Relaxed surfaces of GePb3S4 (I4/mmm)

Miller indices refer to the conventional cell with roughly a = 5.8 Å, c = 11.6 Å. A slab's termination, or an adsorbate's site, needn't be the most stable one. Unless it was free, the lattice is the bulk crystal's, which may come from another functional.

A (101) slab (3 Ge, 9 Pb and 12 S atoms), relaxed in r2SCAN+rVV10 with the first 8 atoms held:
24
Lattice="5.8316 0 0 -2.9158 6.5049 0 0 0 28.7556" pbc="T T F"
Pb 0 2.584 12.423
S 2.916 2.584 12.423
Pb 2.916 5.183 13.726
S 0 5.338 13.804
S 0 1.277 15.029
Ge 2.916 1.277 15.029
S 2.916 3.721 16.255
Pb 0 3.876 16.333
Pb 0 5.17 7.299
S 2.916 5.012 7.465
Pb 0 1.288 8.349
S 2.916 1.097 8.381
Ge 2.916 4.155 9.613
S 0 3.894 9.71
S 2.916 6.48 10.803
Pb 2.916 0.081 11.028
Pb 2.916 6.493 17.729
S 2.916 0.003 17.864
S 0 2.504 18.989
Pb 2.916 2.77 19.092
Ge 0 5.62 20.181
S 2.916 5.423 20.37
S 2.916 1.114 21.38
Pb 0 1.349 21.469

A (001) slab (3 Ge, 9 Pb and 12 S atoms), relaxed in r2SCAN+rVV10 with the first 8 atoms held:
24
Lattice="5.8316 0 0 0 5.8316 0 0 0 29.1301" pbc="T T F"
S 2.916 2.916 13.025
Pb 2.916 0 13.198
Pb 0 2.916 13.198
S 0 0 13.371
Ge 0 0 16.105
S 2.916 0 16.105
S 0 2.916 16.105
Pb 2.916 2.916 16.105
Pb 2.916 0 7.317
Pb 0 2.916 7.317
S 0 0 7.44
S 2.916 2.916 7.594
S 2.916 0 10.013
S 0 2.916 10.013
Ge 2.916 2.916 9.989
Pb 0 0 10.215
S 0 0 19.124
Pb 2.916 0 19.188
Pb 0 2.916 19.188
S 2.916 2.916 19.399
Ge 2.916 2.916 21.781
S 2.916 0 21.906
S 0 2.916 21.906
Pb 0 0 21.992

A (105) slab (10 Ge, 30 Pb and 40 S atoms), relaxed in r2SCAN+rVV10 with the first 28 atoms held:
80
Lattice="11.6632 0 0 -2.9158 15.6959 0 0 0 25.2221" pbc="T T F"
Pb 2.916 14.065 10.991
Pb 8.747 14.065 10.991
S 0 14.129 11.151
S 5.832 14.129 11.151
S 0 4.863 11.531
Ge 2.916 4.863 11.531
S 5.832 4.863 11.531
Ge 8.747 4.863 11.531
S 2.916 11.292 11.91
S 8.747 11.292 11.91
Pb 0 11.356 12.071
Pb 5.832 11.356 12.071
Pb 0 2.154 12.611
S 2.916 2.154 12.611
Pb 5.832 2.154 12.611
S 8.747 2.154 12.611
Pb 2.916 8.648 13.151
Pb 8.747 8.648 13.151
S 0 8.712 13.312
S 5.832 8.712 13.312
Ge 0 15.142 13.691
S 2.916 15.142 13.691
Ge 5.832 15.142 13.691
S 8.747 15.142 13.691
S 2.916 5.876 14.071
S 8.747 5.876 14.071
Pb 0 5.94 14.231
Pb 5.832 5.94 14.231
S 6.51 15.636 7.307
Ge 8.672 15.464 7.695
S 0.029 6.493 7.893
S 5.845 6.494 7.895
Pb 8.677 6.49 7.926
Pb 2.903 6.474 7.958
S 8.824 12.844 8.423
Pb 5.776 13.085 8.449
S 2.958 12.704 8.472
Pb 0.013 13.108 8.491
Pb -0.031 3.942 8.884
Pb 5.834 3.898 8.918
S 2.918 3.963 9.099
S 8.755 4.004 9.066
S 0.308 10.583 9.331
S 6.237 10.424 9.395
Ge 2.736 10.594 9.471
Ge 8.557 10.597 9.524
S -0.002 0.969 9.892
S 5.777 1.018 9.9
Pb 8.682 1.126 9.888
Pb 3.025 1.159 9.994
Pb -0.038 7.596 10.339
Pb 5.812 7.609 10.36
S 8.733 7.252 10.532
S 2.884 7.193 10.568
S -0.023 12.786 14.67
S 5.805 12.783 14.669
Pb 2.892 12.421 14.862
Pb 8.717 12.385 14.88
Pb 3.025 3.155 15.222
Pb 8.684 3.179 15.336
S 5.78 3.285 15.327
S -0.003 3.35 15.344
Ge -0.188 9.408 15.698
Ge 5.65 9.406 15.754
S 9.152 9.585 15.826
S 3.224 9.419 15.892
S 2.921 0.342 16.121
S 8.751 0.307 16.16
Pb -0.033 0.358 16.331
Pb 5.836 0.418 16.311
Pb 2.93 6.897 16.731
Pb 8.687 6.919 16.774
S 0.074 7.171 16.797
S 5.872 7.291 16.753
Pb -0.023 13.538 17.275
S 2.931 13.508 17.322
Pb 5.773 13.504 17.283
S 8.777 13.512 17.334
Ge -0.083 4.548 17.532
S 9.416 4.377 17.919
